Relaxed structures from a DFT study of a neutral As atom on Si's site in clean Si(001)-2×1, with its top layer of As

They can include metastable forms and reference structures, such as a clean host or a free molecule. Learned potentials proposed many of the starting structures, and made any amorphous part.

A slab (As17H32Si207, net moment 0.9 μB), relaxed in r2SCAN+rVV10 with the first 64 atoms held:
256
Lattice="15.3748 0 0 0 15.3748 0 0 0 32.5" pbc="T T F"
H 1.133 1.922 6
H 2.711 1.922 6
H 4.977 1.922 6
H 6.554 1.922 6
H 8.82 1.922 6
H 10.398 1.922 6
H 12.664 1.922 6
H 14.242 1.922 6
H 1.133 5.766 6
H 2.711 5.766 6
H 4.977 5.766 6
H 6.554 5.766 6
H 8.82 5.766 6
H 10.398 5.766 6
H 12.664 5.766 6
H 14.242 5.766 6
H 1.133 9.609 6
H 2.711 9.609 6
H 4.977 9.609 6
H 6.554 9.609 6
H 8.82 9.609 6
H 10.398 9.609 6
H 12.664 9.609 6
H 14.242 9.609 6
H 1.133 13.453 6
H 2.711 13.453 6
H 4.977 13.453 6
H 6.554 13.453 6
H 8.82 13.453 6
H 10.398 13.453 6
H 12.664 13.453 6
H 14.242 13.453 6
Si 0 1.922 6.968
Si 3.844 1.922 6.968
Si 7.687 1.922 6.968
Si 11.531 1.922 6.968
Si 0 5.766 6.968
Si 3.844 5.766 6.968
Si 7.687 5.766 6.968
Si 11.531 5.766 6.968
Si 0 9.609 6.968
Si 3.844 9.609 6.968
Si 7.687 9.609 6.968
Si 11.531 9.609 6.968
Si 0 13.453 6.968
Si 3.844 13.453 6.968
Si 7.687 13.453 6.968
Si 11.531 13.453 6.968
Si 0 0 8.327
Si 3.844 0 8.327
Si 7.687 0 8.327
Si 11.531 0 8.327
Si 0 3.844 8.327
Si 3.844 3.844 8.327
Si 7.687 3.844 8.327
Si 11.531 3.844 8.327
Si 0 7.687 8.327
Si 3.844 7.687 8.327
Si 7.687 7.687 8.327
Si 11.531 7.687 8.327
Si 0 11.531 8.327
Si 3.844 11.531 8.327
Si 7.687 11.531 8.327
Si 11.531 11.531 8.327
Si 1.922 0 9.68
Si 5.766 0.001 9.688
Si 9.61 -0.001 9.681
Si 13.453 0 9.688
Si 1.922 3.843 9.68
Si 5.768 3.841 9.69
Si 9.607 3.839 9.681
Si 13.454 3.841 9.688
Si 1.922 7.688 9.682
Si 5.765 7.689 9.685
Si 9.61 7.686 9.678
Si 13.453 7.687 9.69
Si 1.921 11.533 9.68
Si 5.767 11.536 9.687
Si 9.607 11.534 9.682
Si 13.453 11.532 9.689
Si 1.922 1.921 11.037
Si 9.612 1.92 11.039
Si 1.919 5.765 11.035
Si 5.752 5.77 11.048
Si 9.626 5.768 11.031
Si 13.457 5.763 11.049
Si 1.918 9.611 11.034
Si 5.748 9.608 11.044
Si 9.623 9.604 11.034
Si 1.921 13.454 11.037
Si 9.611 13.453 11.039
Si 5.765 1.922 11.054
Si 13.454 1.921 11.052
Si 13.456 9.609 11.05
Si 5.764 13.454 11.054
Si 13.454 13.453 11.051
Si 0.009 1.921 12.404
Si 3.834 1.919 12.404
Si 7.697 1.922 12.401
Si 11.526 1.919 12.405
Si 7.699 5.706 12.364
Si 0.011 5.764 12.404
Si 3.827 5.761 12.404
Si 11.529 5.76 12.403
Si 0.008 9.611 12.404
Si 3.828 9.614 12.403
Si 11.53 9.612 12.405
Si 7.689 9.67 12.362
Si 0.01 13.453 12.403
Si 3.833 13.455 12.404
Si 7.697 13.454 12.401
Si 11.524 13.454 12.404
Si 0.014 0 13.764
Si 3.829 0 13.765
Si 7.702 0 13.769
Si 11.519 -0.001 13.766
Si 0.016 3.842 13.762
Si 3.829 3.84 13.765
Si 7.705 3.833 13.779
Si 11.522 3.84 13.766
Si 0.015 7.687 13.759
Si 3.821 7.688 13.75
As 7.703 7.688 13.766
Si 11.528 7.685 13.751
Si 0.015 11.533 13.762
Si 3.828 11.534 13.765
Si 7.702 11.543 13.779
Si 11.521 11.533 13.765
Si 5.764 0.001 15.095
Si 13.453 -0.001 15.096
Si 5.764 3.836 15.096
Si 13.458 3.841 15.096
Si 5.707 7.691 15.139
Si 13.454 7.687 15.099
Si 5.763 11.538 15.098
Si 13.457 11.532 15.095
Si 1.922 -0.001 15.154
Si 1.922 3.842 15.154
Si 9.616 3.837 15.158
Si 1.923 7.687 15.157
Si 9.674 7.681 15.201
Si 1.921 11.534 15.154
Si 9.615 11.537 15.156
Si 9.612 15.372 15.155
Si 5.768 1.918 16.446
Si 13.455 1.92 16.443
Si 5.775 5.751 16.449
Si 13.456 5.763 16.442
Si 13.454 9.61 16.441
Si 5.765 13.457 16.447
Si 13.455 13.453 16.444
Si 1.924 1.92 16.526
Si 9.613 1.917 16.53
Si 9.609 5.747 16.537
Si 1.925 5.764 16.524
Si 1.923 9.611 16.524
Si 5.771 9.627 16.452
Si 9.605 9.621 16.533
Si 1.923 13.454 16.526
Si 9.611 13.455 16.53
Si 3.889 1.921 17.845
Si 7.646 1.92 17.845
Si 11.579 1.919 17.845
Si 15.333 1.92 17.844
Si 3.888 5.768 17.843
Si 11.582 5.766 17.846
Si 15.334 5.764 17.843
Si 3.885 9.608 17.845
Si 11.579 9.607 17.843
Si 15.332 9.608 17.843
Si 3.887 13.455 17.846
Si 7.644 13.452 17.846
Si 11.578 13.453 17.845
Si 15.332 13.452 17.844
Si 7.647 5.761 17.853
Si 7.644 9.611 17.852
Si 3.91 0.001 19.206
Si 7.628 -0.001 19.207
Si 11.599 -0.001 19.205
Si 15.315 -0.001 19.205
Si 3.91 3.843 19.205
Si 7.627 3.838 19.209
Si 11.597 3.841 19.206
Si 15.312 3.841 19.203
Si 3.913 7.688 19.203
Si 7.627 7.686 19.208
Si 11.597 7.687 19.203
Si 15.315 7.686 19.202
Si 3.908 11.533 19.205
Si 7.623 11.534 19.208
Si 11.593 11.531 19.205
Si 15.312 11.53 19.203
Si 1.925 0 20.433
Si 9.614 -0.001 20.433
Si 1.923 3.843 20.431
Si 9.612 3.841 20.435
Si 1.926 7.687 20.431
Si 9.614 7.686 20.434
Si 1.921 11.53 20.432
Si 9.609 11.531 20.435
Si 5.769 0 20.691
Si 13.457 -0.001 20.69
Si 5.766 3.842 20.692
Si 13.455 3.841 20.69
Si 5.769 7.687 20.692
Si 13.457 7.686 20.688
Si 5.765 11.531 20.692
Si 13.453 11.529 20.689
Si 1.924 1.922 21.736
Si 9.614 1.919 21.738
Si 1.925 5.765 21.735
Si 9.612 5.764 21.737
Si 1.925 9.608 21.735
Si 9.61 9.608 21.737
Si 1.924 13.452 21.736
Si 9.612 13.453 21.737
Si 5.768 1.92 22.101
Si 13.456 1.92 22.1
Si 5.769 5.764 22.101
Si 13.456 5.764 22.098
Si 5.768 9.609 22.101
Si 13.455 9.608 22.099
Si 5.768 13.453 22.101
Si 13.456 13.451 22.099
Si 0.178 1.921 23.262
Si 3.67 1.92 23.262
Si 7.866 1.921 23.262
Si 11.36 1.919 23.263
Si 0.179 5.765 23.26
Si 3.671 5.765 23.26
Si 7.867 5.764 23.263
Si 11.36 5.764 23.261
Si 0.178 9.608 23.26
Si 3.67 9.607 23.262
Si 7.865 9.609 23.263
Si 11.358 9.607 23.261
Si 0.178 13.452 23.262
Si 3.67 13.453 23.261
Si 7.866 13.454 23.263
Si 11.359 13.451 23.261
As 0.648 -0.001 24.689
As 3.198 -0.001 24.688
As 8.338 -0.001 24.691
As 0.65 3.845 24.688
As 3.199 3.844 24.688
As 8.34 3.843 24.688
As 10.89 3.843 24.688
As 0.649 7.686 24.688
As 3.198 7.686 24.687
As 8.337 7.686 24.69
As 10.887 7.686 24.686
As 0.65 11.53 24.687
As 3.2 11.53 24.689
As 8.338 11.531 24.688
As 10.888 11.529 24.688
As 10.888 15.372 24.689
